Relaxed surfaces of LuBi3O6 (Ia-3)

Miller indices refer to the conventional cell with roughly a = 10.9 Å. A slab's termination, or an adsorbate's site, needn't be the most stable one. Unless it was free, the lattice is the bulk crystal's, which may come from another functional.

A (111) slab (36 Bi, 12 Lu and 72 O atoms), relaxed in r2SCAN with the first 40 atoms held:
120
Lattice="15.434 0 0 7.717 13.3662 0 0 0 23.7272" pbc="T T F"
O 6.058 3.378 9.521
O 9.479 3.558 9.521
O 7.613 6.43 9.521
O 7.343 0.097 9.69
O 11.679 6.311 9.69
O 4.129 6.959 9.69
O 13.401 3.714 9.963
O 20.951 9.749 9.963
O 11.95 13.27 9.963
O 15.163 6.646 10.132
O 17.53 9.809 10.132
O 13.608 10.278 10.132
Bi 9.414 1.248 10.424
Bi 4.091 4.59 10.424
Bi 9.646 7.529 10.424
Bi 17.363 7.529 10.424
Bi 13.272 7.931 10.424
Bi 15.666 11.273 10.424
Lu 7.717 4.455 10.614
Lu 15.434 4.455 10.614
Lu 11.575 11.139 10.614
Lu 19.292 11.139 10.614
Bi 2.162 0.98 10.803
Bi 5.788 1.382 10.803
Bi 13.505 1.382 10.803
Bi 11.343 4.321 10.803
Bi 6.02 7.663 10.803
Bi 7.485 11.004 10.803
O 15.705 2.265 11.096
O 9.543 12 11.096
O 21.054 12.468 11.096
O 17.467 5.197 11.265
O 11.201 9.007 11.265
O 17.634 12.528 11.265
O 11.305 1.952 11.538
O 3.755 2.6 11.538
O 8.091 8.814 11.538
O 7.82 2.481 11.707
O 5.955 5.353 11.707
O 9.376 5.532 11.707
O 15.36 2.001 6.536
O 21.455 12.3 6.536
O 9.488 12.431 6.536
O 7.146 1.93 7.116
O 10.189 5.225 7.114
O 5.815 6.213 7.114
O 4.074 2.025 7.168
O 11.643 2.517 7.173
O 13.336 5.358 7.16
O 7.435 8.825 7.172
O 19.56 8.871 7.161
O 13.407 12.504 7.161
Lu -0.001 -0.001 7.311
Bi 11.911 0.02 7.255
Bi 1.779 3.041 7.253
Bi 9.673 3.212 7.329
Bi 5.661 3.384 7.329
Bi 7.817 6.772 7.329
Bi 9.462 10.305 7.255
Lu 7.671 0.01 7.655
Bi 13.655 3.207 7.668
Bi 15.109 6.454 7.746
Lu 11.59 6.638 7.655
Lu 3.89 6.718 7.655
Bi 17.725 9.858 7.747
Bi 21.264 10.221 7.668
Bi 13.469 10.422 7.747
Bi 11.383 13.304 7.667
O 17.257 7.72 8.073
O 13.491 7.927 8.075
O 15.555 11.086 8.073
O 9.713 0.657 8.229
O 3.431 4.626 8.227
O 10.01 8.084 8.228
O 15.854 4.353 8.46
O 11.276 10.826 8.461
O 19.172 11.555 8.461
O 13.445 0.726 8.578
O 1.626 1.361 8.579
O 8.083 11.281 8.579
O 13.811 7.552 12.648
O 17.425 8.184 12.647
O 15.068 10.996 12.648
O 15.014 4.56 12.767
O 19.415 10.723 12.767
O 11.875 11.451 12.767
O 5.425 0.828 13
O 12.004 4.285 13
O 5.721 8.255 12.998
O 1.943 0.985 13.153
O 13.611 1.191 13.153
O 7.597 11.19 13.155
Bi 15.759 2.457 13.482
Bi 9.682 11.856 13.48
Bi 20.861 12.419 13.48
Lu 11.545 2.193 13.573
Lu 3.844 2.273 13.573
Bi 17.214 5.704 13.559
Lu 7.763 8.901 13.573
Bi 11.767 8.974 13.559
Bi 17.322 12.055 13.56
Bi 7.617 2.138 13.898
Bi 9.772 5.527 13.897
Bi 5.761 5.699 13.899
Lu 15.435 8.911 13.915
Bi 13.656 5.871 13.972
Bi 18.959 8.891 13.972
Bi 13.69 11.971 13.973
O 11.309 0.04 14.067
O 7.999 0.084 14.057
O 9.619 2.697 14.113
O 2.098 3.553 14.068
O 5.244 3.687 14.114
O 3.792 6.394 14.056
O 11.358 6.887 14.052
O 8.287 6.981 14.113
O 9.745 9.772 14.065
O 15.51 6.91 14.691
O 13.666 9.847 14.693
O 17.132 9.977 14.689

A (111) slab with H2O added as an adsorbate (36 Bi, 2 H, 12 Lu and 73 O atoms), relaxed in r2SCAN with the first 40 atoms held:
123
Lattice="15.434 0 0 7.717 13.3662 0 0 0 23.7272" pbc="T T F"
O 15.36 2.001 6.536
O 21.455 12.3 6.535
O 9.488 12.431 6.535
O 7.146 1.93 7.115
O 10.189 5.225 7.114
O 5.815 6.213 7.113
O 4.074 2.025 7.167
O 11.643 2.517 7.173
O 13.336 5.358 7.16
O 7.435 8.825 7.171
O 19.56 8.871 7.16
O 13.407 12.504 7.16
Lu -0.001 -0.001 7.31
Bi 11.911 0.02 7.254
Bi 1.779 3.041 7.253
Bi 9.673 3.212 7.328
Bi 5.661 3.384 7.329
Bi 7.817 6.772 7.328
Bi 9.462 10.305 7.255
Lu 7.671 0.01 7.654
Bi 13.655 3.207 7.668
Bi 15.109 6.454 7.745
Lu 11.59 6.638 7.654
Lu 3.89 6.718 7.654
Bi 17.725 9.858 7.746
Bi 21.264 10.221 7.667
Bi 13.469 10.422 7.747
Bi 11.383 13.304 7.666
O 17.257 7.72 8.072
O 13.491 7.927 8.074
O 15.555 11.086 8.072
O 9.713 0.657 8.229
O 3.431 4.626 8.227
O 10.01 8.084 8.228
O 15.854 4.353 8.46
O 11.276 10.826 8.46
O 19.172 11.555 8.46
O 13.445 0.726 8.578
O 1.626 1.361 8.578
O 8.083 11.281 8.579
O 9.395 3.513 9.425
O 5.978 3.582 9.42
O 7.802 6.429 9.433
O 11.778 6.422 9.826
O 19.373 7.006 9.837
O 15.064 13.266 9.847
O 14.955 6.46 9.891
O 17.825 9.709 9.885
O 13.522 10.528 9.89
O 13.551 3.498 10.035
O 21.037 9.942 10.008
O 11.676 13.25 10.03
Bi 9.723 7.55 10.344
Bi 9.458 1.119 10.428
Bi 3.994 4.66 10.359
Bi 17.313 7.628 10.409
Bi 13.327 7.921 10.401
Lu 7.707 4.478 10.535
Bi 15.601 11.22 10.468
Lu 19.277 11.174 10.632
Bi 5.763 1.396 10.658
Bi 11.394 4.177 10.749
Lu 15.425 4.455 10.657
Lu 11.556 11.142 10.651
Bi 2.058 0.915 10.766
Bi 13.672 1.25 10.759
Bi 5.997 7.806 10.764
Bi 7.494 11.154 10.774
O 11.609 1.738 11.096
O 17.545 12.425 11.084
O 3.565 2.464 11.219
O 8.093 9.082 11.173
O 17.414 5.328 11.279
O 11.315 9.001 11.29
O 15.955 2.523 11.516
O 9.593 11.753 11.46
O 20.759 12.532 11.481
O 7.437 2.57 11.595
O 9.449 5.255 11.651
O 6.113 5.556 11.694
O 13.963 7.634 12.633
O 17.404 8.315 12.636
O 14.905 11.13 12.66
O 5.604 0.957 12.835
O 14.981 4.694 12.847
O 5.768 8.359 12.82
O 19.36 10.73 12.812
O 11.652 4.003 12.893
O 11.844 11.367 12.851
O 9.466 1.418 12.967
O 13.581 1.189 13.204
O 7.546 11.142 13.201
O 2.056 0.946 13.27
Lu 11.508 1.93 13.335
Lu 3.835 2.312 13.335
Lu 7.826 8.921 13.307
Bi 17.291 5.752 13.493
Bi 11.737 8.955 13.495
Bi 15.844 2.462 13.6
O 11.334 6.799 13.642
Bi 9.687 11.825 13.596
Bi 17.194 12.283 13.625
Bi 20.887 12.355 13.62
Bi 7.498 1.944 13.709
Bi 9.786 5.453 13.738
O 3.867 6.376 13.729
O 8.321 6.949 13.676
O 5.326 3.664 13.835
Bi 5.834 5.696 13.801
O 2.213 3.633 13.928
Lu 15.435 9.026 13.916
Bi 13.812 6.036 14.037
Bi 18.887 9.039 13.967
O 9.755 9.662 13.987
Bi 13.595 11.927 14.168
O 19.035 13.268 14.427
O 15.473 13.298 14.556
O 17.131 10.171 14.652
O 15.477 7.079 14.822
O 13.758 9.921 14.838
H 11.322 1.094 15.596
O 11.311 2.095 15.705
H 11.896 2.328 16.428

A (111) slab with H2O added as an adsorbate (36 Bi, 2 H, 12 Lu and 73 O atoms), relaxed in r2SCAN with the first 40 atoms held:
123
Lattice="15.434 0 0 7.717 13.3662 0 0 0 23.7272" pbc="T T F"
O 15.36 2.001 6.536
O 21.455 12.3 6.535
O 9.488 12.431 6.535
O 7.146 1.93 7.115
O 10.189 5.225 7.114
O 5.815 6.213 7.113
O 4.074 2.025 7.167
O 11.643 2.517 7.173
O 13.336 5.358 7.16
O 7.435 8.825 7.171
O 19.56 8.871 7.16
O 13.407 12.504 7.16
Lu -0.001 -0.001 7.31
Bi 11.911 0.02 7.254
Bi 1.779 3.041 7.253
Bi 9.673 3.212 7.328
Bi 5.661 3.384 7.329
Bi 7.817 6.772 7.328
Bi 9.462 10.305 7.255
Lu 7.671 0.01 7.654
Bi 13.655 3.207 7.668
Bi 15.109 6.454 7.745
Lu 11.59 6.638 7.654
Lu 3.89 6.718 7.654
Bi 17.725 9.858 7.746
Bi 21.264 10.221 7.667
Bi 13.469 10.422 7.747
Bi 11.383 13.304 7.666
O 17.257 7.72 8.072
O 13.491 7.927 8.074
O 15.555 11.086 8.072
O 9.713 0.657 8.229
O 3.431 4.626 8.227
O 10.01 8.084 8.228
O 15.854 4.353 8.46
O 11.276 10.826 8.46
O 19.172 11.555 8.46
O 13.445 0.726 8.578
O 1.626 1.361 8.578
O 8.083 11.281 8.579
O 9.307 3.356 9.425
O 5.986 3.64 9.416
O 7.891 6.39 9.431
O 11.808 6.437 9.835
O 19.387 7.006 9.844
O 15.107 13.276 9.838
O 14.942 6.448 9.885
O 17.811 9.725 9.891
O 13.531 10.561 9.889
O 13.55 3.516 10.016
O 21.037 9.967 10.008
O 11.755 13.244 9.977
Bi 9.4 1.15 10.357
Bi 4.009 4.592 10.386
Bi 9.721 7.561 10.354
Bi 17.337 7.604 10.431
Bi 13.359 7.935 10.419
Bi 15.595 11.193 10.464
Bi 5.659 1.336 10.646
Lu 7.72 4.453 10.555
Lu 15.447 4.461 10.648
Lu 11.558 11.16 10.647
Lu 19.292 11.157 10.645
Bi 11.457 4.259 10.702
Bi 6.006 7.79 10.698
Bi 2.027 0.947 10.79
Bi 13.648 1.284 10.762
Bi 7.513 11.176 10.777
O 8.114 9.107 11.142
O 11.557 1.787 11.156
O 3.566 2.401 11.214
O 17.411 5.318 11.289
O 11.364 9.042 11.309
O 17.544 12.392 11.295
O 15.927 2.498 11.467
O 9.613 11.732 11.475
O 20.767 12.55 11.478
O 9.493 5.259 11.639
O 6.13 5.59 11.633
O 7.541 2.537 11.664
O 5.375 0.674 12.637
O 14.006 7.588 12.585
O 17.484 8.28 12.603
O 12.037 4.204 12.738
O 5.775 8.364 12.725
O 14.894 10.906 12.656
O 15.061 4.663 12.846
O 19.327 10.742 12.855
O 11.875 11.455 12.864
O 1.918 0.888 13.148
O 13.646 1.259 13.217
O 7.514 11.17 13.208
Lu 11.574 2.135 13.283
Lu 7.824 8.941 13.269
Bi 17.307 5.657 13.521
O 11.34 6.931 13.49
Bi 11.755 9.017 13.463
Bi 17.325 12.068 13.526
Lu 3.847 2.111 13.557
Bi 15.814 2.451 13.59
O 5.289 3.627 13.557
O 8.292 6.951 13.632
Bi 9.69 11.879 13.607
Bi 20.866 12.449 13.597
O 7.941 0.174 13.654
O 9.633 2.74 13.679
Bi 9.825 5.528 13.721
Bi 5.84 5.626 13.738
O 3.902 6.353 13.71
Bi 7.618 2.241 13.763
O 2.232 3.551 13.948
Lu 15.535 8.949 13.888
O 9.777 9.657 13.903
Bi 13.652 12.294 13.885
O 11.214 0.088 13.951
Bi 13.783 5.98 13.956
Bi 18.995 8.915 13.965
O 15.482 6.985 14.757
O 17.238 9.887 14.754
O 13.993 9.87 15.112
O 4.339 0.787 15.168
H 4.213 0.804 16.117
H 13.984 9.772 16.067

A (111) slab with NH3 added as an adsorbate (36 Bi, 3 H, 12 Lu, 1 N and 72 O atoms), relaxed in r2SCAN with the first 40 atoms held:
124
Lattice="15.434 0 0 7.717 13.3662 0 0 0 23.7272" pbc="T T F"
O 15.36 2.001 6.536
O 21.455 12.3 6.535
O 9.488 12.431 6.535
O 7.146 1.93 7.115
O 10.189 5.225 7.114
O 5.815 6.213 7.113
O 4.074 2.025 7.167
O 11.643 2.517 7.173
O 13.336 5.358 7.16
O 7.435 8.825 7.171
O 19.56 8.871 7.16
O 13.407 12.504 7.16
Lu -0.001 -0.001 7.31
Bi 11.911 0.02 7.254
Bi 1.779 3.041 7.253
Bi 9.673 3.212 7.328
Bi 5.661 3.384 7.329
Bi 7.817 6.772 7.328
Bi 9.462 10.305 7.255
Lu 7.671 0.01 7.654
Bi 13.655 3.207 7.668
Bi 15.109 6.454 7.745
Lu 11.59 6.638 7.654
Lu 3.89 6.718 7.654
Bi 17.725 9.858 7.746
Bi 21.264 10.221 7.667
Bi 13.469 10.422 7.747
Bi 11.383 13.304 7.666
O 17.257 7.72 8.072
O 13.491 7.927 8.074
O 15.555 11.086 8.072
O 9.713 0.657 8.229
O 3.431 4.626 8.227
O 10.01 8.084 8.228
O 15.854 4.353 8.46
O 11.276 10.826 8.46
O 19.172 11.555 8.46
O 13.445 0.726 8.578
O 1.626 1.361 8.578
O 8.083 11.281 8.579
O 9.309 3.374 9.424
O 5.98 3.619 9.425
O 7.859 6.381 9.427
O 11.814 6.44 9.839
O 19.385 7.014 9.841
O 15.11 13.278 9.837
O 14.94 6.44 9.885
O 17.83 9.721 9.885
O 13.538 10.572 9.887
O 13.545 3.511 10.01
O 21.057 9.982 10.011
O 11.714 13.242 10.014
Bi 9.4 1.149 10.354
Bi 4.003 4.616 10.364
Bi 9.733 7.572 10.356
Bi 17.328 7.612 10.431
Bi 13.364 7.93 10.429
Bi 15.618 11.198 10.427
Lu 7.714 4.453 10.562
Lu 15.444 4.452 10.646
Bi 5.658 1.327 10.721
Bi 11.442 4.258 10.708
Bi 6.019 7.774 10.699
Lu 11.563 11.136 10.652
Lu 19.297 11.157 10.65
Bi 2.017 0.926 10.786
Bi 13.642 1.289 10.767
Bi 7.5 11.172 10.763
O 8.117 9.111 11.149
O 11.548 1.787 11.153
O 3.507 2.455 11.174
O 17.403 5.325 11.271
O 11.348 9.001 11.275
O 17.556 12.411 11.27
O 15.911 2.483 11.476
O 9.623 11.714 11.485
O 20.774 12.545 11.482
O 6.128 5.604 11.646
O 7.529 2.521 11.663
O 9.498 5.251 11.651
O 13.92 7.523 12.608
O 17.424 8.296 12.606
O 14.984 10.948 12.606
O 5.795 8.304 12.746
O 5.354 0.846 12.755
O 12.016 4.191 12.752
O 15.037 4.639 12.834
O 19.345 10.716 12.842
O 11.923 11.394 12.844
O 1.961 0.93 13.204
O 13.631 1.26 13.22
O 7.529 11.172 13.224
Lu 11.545 2.12 13.284
Lu 7.827 8.933 13.276
Lu 3.809 2.273 13.404
Bi 17.241 5.716 13.508
Bi 11.768 8.953 13.509
Bi 17.299 12.069 13.511
Bi 15.788 2.461 13.593
O 5.257 3.735 13.641
O 8.318 6.957 13.634
Bi 9.659 11.828 13.598
Bi 20.844 12.446 13.6
O 9.594 2.694 13.662
O 11.345 6.843 13.703
O 7.979 0.13 13.765
Bi 7.575 2.172 13.759
Bi 9.786 5.47 13.752
Bi 5.815 5.745 13.752
O 3.839 6.404 13.766
O 11.212 0.075 13.958
O 2.177 3.621 13.976
Bi 13.716 5.903 13.983
Lu 15.439 8.915 13.957
Bi 18.917 8.931 13.991
O 9.762 9.67 13.957
Bi 13.683 11.921 13.987
O 15.413 6.949 14.79
O 13.757 9.927 14.792
O 17.158 9.872 14.788
N 3.999 1.687 15.797
H 4.902 1.361 16.124
H 3.297 1.057 16.17
H 3.838 2.597 16.219

A (111) slab with NH3 added as an adsorbate (36 Bi, 3 H, 12 Lu, 1 N and 72 O atoms), relaxed in r2SCAN with the first 40 atoms held:
124
Lattice="15.434 0 0 7.717 13.3662 0 0 0 23.7272" pbc="T T F"
O 15.36 2.001 6.536
O 21.455 12.3 6.535
O 9.488 12.431 6.535
O 7.146 1.93 7.115
O 10.189 5.225 7.114
O 5.815 6.213 7.113
O 4.074 2.025 7.167
O 11.643 2.517 7.173
O 13.336 5.358 7.16
O 7.435 8.825 7.171
O 19.56 8.871 7.16
O 13.407 12.504 7.16
Lu -0.001 -0.001 7.31
Bi 11.911 0.02 7.254
Bi 1.779 3.041 7.253
Bi 9.673 3.212 7.328
Bi 5.661 3.384 7.329
Bi 7.817 6.772 7.328
Bi 9.462 10.305 7.255
Lu 7.671 0.01 7.654
Bi 13.655 3.207 7.668
Bi 15.109 6.454 7.745
Lu 11.59 6.638 7.654
Lu 3.89 6.718 7.654
Bi 17.725 9.858 7.746
Bi 21.264 10.221 7.667
Bi 13.469 10.422 7.747
Bi 11.383 13.304 7.666
O 17.257 7.72 8.072
O 13.491 7.927 8.074
O 15.555 11.086 8.072
O 9.713 0.657 8.229
O 3.431 4.626 8.227
O 10.01 8.084 8.228
O 15.854 4.353 8.46
O 11.276 10.826 8.46
O 19.172 11.555 8.46
O 13.445 0.726 8.578
O 1.626 1.361 8.578
O 8.083 11.281 8.579
O 9.32 3.383 9.423
O 5.981 3.651 9.427
O 7.795 6.405 9.435
O 11.82 6.443 9.838
O 19.421 7.015 9.832
O 15.127 13.275 9.839
O 14.958 6.458 9.887
O 17.822 9.718 9.884
O 13.53 10.578 9.889
O 13.541 3.508 10.013
O 11.737 13.244 10.002
O 21.031 9.902 10.051
Bi 9.4 1.139 10.352
Bi 4.003 4.599 10.376
Bi 9.759 7.59 10.351
Bi 17.344 7.604 10.428
Bi 13.364 7.94 10.427
Bi 15.603 11.193 10.448
Lu 7.731 4.457 10.569
Lu 15.43 4.46 10.646
Lu 11.548 11.145 10.637
Bi 5.654 1.346 10.691
Bi 11.441 4.255 10.715
Bi 6.044 7.796 10.688
Lu 19.289 11.144 10.656
Bi 2.036 0.959 10.787
Bi 13.644 1.278 10.764
Bi 7.529 11.192 10.807
O 11.56 1.792 11.162
O 3.561 2.446 11.211
O 11.323 9.007 11.213
O 8.11 9.109 11.159
O 17.387 5.323 11.287
O 17.557 12.411 11.269
O 15.901 2.486 11.454
O 9.606 11.721 11.483
O 20.763 12.528 11.485
O 7.558 2.529 11.66
O 9.511 5.28 11.665
O 6.144 5.45 11.748
O 13.867 7.505 12.609
O 17.302 8.336 12.606
O 14.95 10.991 12.61
O 5.426 0.879 12.72
O 12.004 4.203 12.763
O 15.048 4.645 12.84
O 5.893 8.161 12.846
O 19.343 10.655 12.838
O 11.869 11.469 12.842
O 1.917 0.9 13.156
O 13.651 1.236 13.221
O 7.5 11.152 13.185
Lu 11.579 2.11 13.291
Lu 7.917 8.97 13.297
Bi 17.266 5.664 13.494
O 3.841 6.427 13.509
Bi 11.79 8.955 13.521
Bi 17.278 12.087 13.51
Lu 3.792 2.039 13.606
Bi 15.788 2.476 13.577
Bi 9.734 11.886 13.628
Bi 20.855 12.426 13.602
O 9.636 2.699 13.678
Bi 5.879 6.034 13.732
O 8.302 6.943 13.684
O 8.015 0.161 13.837
Bi 7.626 2.187 13.763
Bi 9.806 5.458 13.777
O 11.216 0.065 13.939
O 2.215 3.574 13.859
O 11.348 6.861 13.875
Lu 15.371 8.937 13.943
Bi 13.719 5.901 14.02
Bi 18.79 8.938 14.001
O 9.796 9.696 14.015
Bi 13.622 11.997 14.004
O 5.164 3.704 14.184
O 13.634 9.929 14.739
O 15.362 6.996 14.802
O 17.08 9.907 14.808
H 5.081 3.75 15.146
N 3.936 0.764 15.415
H 3.118 0.581 15.988
H 4.712 0.719 16.071

A (111) slab with NH3 added as an adsorbate (36 Bi, 3 H, 12 Lu, 1 N and 72 O atoms), relaxed in r2SCAN with the first 40 atoms held:
124
Lattice="15.434 0 0 7.717 13.3662 0 0 0 23.7272" pbc="T T F"
O 15.36 2.001 6.536
O 21.455 12.3 6.535
O 9.488 12.431 6.535
O 7.146 1.93 7.115
O 10.189 5.225 7.114
O 5.815 6.213 7.113
O 4.074 2.025 7.167
O 11.643 2.517 7.173
O 13.336 5.358 7.16
O 7.435 8.825 7.171
O 19.56 8.871 7.16
O 13.407 12.504 7.16
Lu -0.001 -0.001 7.31
Bi 11.911 0.02 7.254
Bi 1.779 3.041 7.253
Bi 9.673 3.212 7.328
Bi 5.661 3.384 7.329
Bi 7.817 6.772 7.328
Bi 9.462 10.305 7.255
Lu 7.671 0.01 7.654
Bi 13.655 3.207 7.668
Bi 15.109 6.454 7.745
Lu 11.59 6.638 7.654
Lu 3.89 6.718 7.654
Bi 17.725 9.858 7.746
Bi 21.264 10.221 7.667
Bi 13.469 10.422 7.747
Bi 11.383 13.304 7.666
O 17.257 7.72 8.072
O 13.491 7.927 8.074
O 15.555 11.086 8.072
O 9.713 0.657 8.229
O 3.431 4.626 8.227
O 10.01 8.084 8.228
O 15.854 4.353 8.46
O 11.276 10.826 8.46
O 19.172 11.555 8.46
O 13.445 0.726 8.578
O 1.626 1.361 8.578
O 8.083 11.281 8.579
O 9.309 3.374 9.424
O 5.979 3.619 9.426
O 7.859 6.38 9.427
O 11.813 6.44 9.839
O 19.385 7.013 9.841
O 15.11 13.278 9.838
O 14.939 6.439 9.885
O 17.831 9.721 9.885
O 13.538 10.573 9.887
O 13.546 3.51 10.01
O 21.057 9.982 10.011
O 11.713 13.242 10.012
Bi 9.401 1.149 10.353
Bi 4.003 4.617 10.364
Bi 9.733 7.572 10.355
Bi 17.328 7.612 10.43
Bi 13.364 7.929 10.428
Bi 15.617 11.198 10.428
Lu 7.715 4.453 10.562
Lu 15.444 4.452 10.646
Lu 11.562 11.135 10.65
Lu 19.297 11.157 10.649
Bi 5.66 1.327 10.72
Bi 11.443 4.258 10.708
Bi 6.018 7.775 10.7
Bi 2.019 0.927 10.785
Bi 13.642 1.289 10.766
Bi 7.501 11.172 10.763
O 8.117 9.111 11.149
O 11.549 1.786 11.154
O 3.508 2.456 11.177
O 17.402 5.326 11.271
O 11.348 9.001 11.275
O 17.555 12.411 11.269
O 15.911 2.484 11.475
O 9.623 11.715 11.484
O 20.774 12.545 11.482
O 6.129 5.603 11.646
O 7.529 2.519 11.663
O 9.498 5.25 11.651
O 13.921 7.524 12.608
O 17.421 8.297 12.605
O 14.982 10.953 12.607
O 5.795 8.309 12.746
O 5.354 0.843 12.755
O 12.018 4.19 12.751
O 15.039 4.64 12.835
O 19.345 10.716 12.842
O 11.923 11.391 12.843
O 1.962 0.93 13.205
O 13.633 1.26 13.221
O 7.532 11.173 13.224
Lu 11.547 2.119 13.284
Lu 7.828 8.934 13.276
Lu 3.811 2.271 13.407
Bi 17.24 5.715 13.507
Bi 11.768 8.954 13.508
Bi 17.299 12.069 13.513
Bi 15.789 2.462 13.593
O 5.262 3.731 13.646
O 8.318 6.958 13.635
Bi 9.661 11.828 13.597
Bi 20.845 12.446 13.6
O 9.595 2.693 13.659
O 11.344 6.843 13.7
O 7.978 0.129 13.781
Bi 7.576 2.172 13.761
Bi 9.785 5.471 13.752
Bi 5.815 5.743 13.752
O 3.841 6.402 13.755
O 11.213 0.075 13.959
O 2.178 3.622 13.972
Bi 13.717 5.904 13.984
Lu 15.437 8.916 13.955
Bi 18.915 8.931 13.988
O 9.763 9.67 13.957
Bi 13.681 11.923 13.987
O 15.411 6.951 14.791
O 13.757 9.929 14.79
O 17.157 9.878 14.785
N 3.994 1.667 15.804
H 3.404 0.919 16.149
H 4.934 1.487 16.138
H 3.68 2.524 16.249

A (111) slab (36 Bi, 12 Lu and 72 O atoms), relaxed in r2SCAN with the first 40 atoms held:
120
Lattice="15.434 0 0 7.717 13.3662 0 0 0 23.7272" pbc="T T F"
O 15.36 2.001 6.536
O 21.455 12.3 6.535
O 9.488 12.431 6.535
O 7.146 1.93 7.115
O 10.189 5.225 7.114
O 5.815 6.213 7.113
O 4.074 2.025 7.167
O 11.643 2.517 7.173
O 13.336 5.358 7.16
O 7.435 8.825 7.171
O 19.56 8.871 7.16
O 13.407 12.504 7.16
Lu -0.001 -0.001 7.31
Bi 11.911 0.02 7.254
Bi 1.779 3.041 7.253
Bi 9.673 3.212 7.328
Bi 5.661 3.384 7.329
Bi 7.817 6.772 7.328
Bi 9.462 10.305 7.255
Lu 7.671 0.01 7.654
Bi 13.655 3.207 7.668
Bi 15.109 6.454 7.745
Lu 11.59 6.638 7.654
Lu 3.89 6.718 7.654
Bi 17.725 9.858 7.746
Bi 21.264 10.221 7.667
Bi 13.469 10.422 7.747
Bi 11.383 13.304 7.666
O 17.257 7.72 8.072
O 13.491 7.927 8.074
O 15.555 11.086 8.072
O 9.713 0.657 8.229
O 3.431 4.626 8.227
O 10.01 8.084 8.228
O 15.854 4.353 8.46
O 11.276 10.826 8.46
O 19.172 11.555 8.46
O 13.445 0.726 8.578
O 1.626 1.361 8.578
O 8.083 11.281 8.579
O 9.315 3.374 9.426
O 5.981 3.612 9.426
O 7.858 6.379 9.425
O 11.814 6.441 9.84
O 19.384 7.012 9.839
O 15.104 13.28 9.841
O 14.937 6.433 9.885
O 17.83 9.719 9.886
O 13.537 10.58 9.886
O 13.549 3.507 10.011
O 21.056 9.979 10.012
O 11.695 13.247 10.013
Bi 9.411 1.15 10.356
Bi 4.008 4.642 10.356
Bi 9.736 7.573 10.357
Bi 17.322 7.612 10.431
Bi 13.365 7.928 10.43
Bi 15.617 11.196 10.432
Lu 15.447 4.445 10.649
Lu 7.718 4.455 10.562
Bi 5.686 1.326 10.712
Bi 11.445 4.26 10.71
Bi 6.025 7.781 10.707
Lu 11.56 11.136 10.65
Lu 19.297 11.155 10.65
Bi 2.01 0.909 10.77
Bi 13.644 1.287 10.77
Bi 7.498 11.172 10.769
O 11.55 1.786 11.154
O 3.489 2.473 11.155
O 8.113 9.109 11.153
O 17.403 5.326 11.269
O 11.348 9.002 11.27
O 17.555 12.408 11.267
O 15.91 2.475 11.483
O 9.62 11.718 11.483
O 20.772 12.543 11.483
O 6.138 5.603 11.649
O 7.513 2.513 11.651
O 9.5 5.249 11.65
O 13.916 7.514 12.604
O 17.418 8.295 12.603
O 14.979 10.939 12.604
O 5.796 8.313 12.75
O 5.337 0.862 12.755
O 12.022 4.19 12.752
O 15.041 4.633 12.84
O 19.34 10.714 12.842
O 11.922 11.392 12.843
O 1.991 0.935 13.216
O 13.632 1.259 13.217
O 7.53 11.174 13.217
Lu 11.546 2.121 13.286
Lu 3.783 2.311 13.286
Lu 7.827 8.935 13.284
Bi 17.238 5.719 13.51
Bi 11.768 8.951 13.509
Bi 17.298 12.071 13.51
Bi 15.791 2.459 13.601
O 9.587 2.687 13.626
O 5.252 3.724 13.627
O 8.316 6.956 13.629
Bi 9.667 11.828 13.602
Bi 20.844 12.446 13.603
O 7.969 0.128 13.726
O 3.842 6.4 13.725
O 11.34 6.842 13.7
Bi 7.566 2.167 13.757
Bi 9.781 5.47 13.753
Bi 5.811 5.734 13.754
O 11.212 0.076 13.956
O 2.178 3.621 13.955
Bi 13.714 5.899 13.985
Lu 15.437 8.915 13.953
Bi 18.913 8.929 13.987
O 9.763 9.671 13.955
Bi 13.682 11.917 13.99
O 15.411 6.949 14.783
O 13.753 9.922 14.786
O 17.155 9.876 14.779
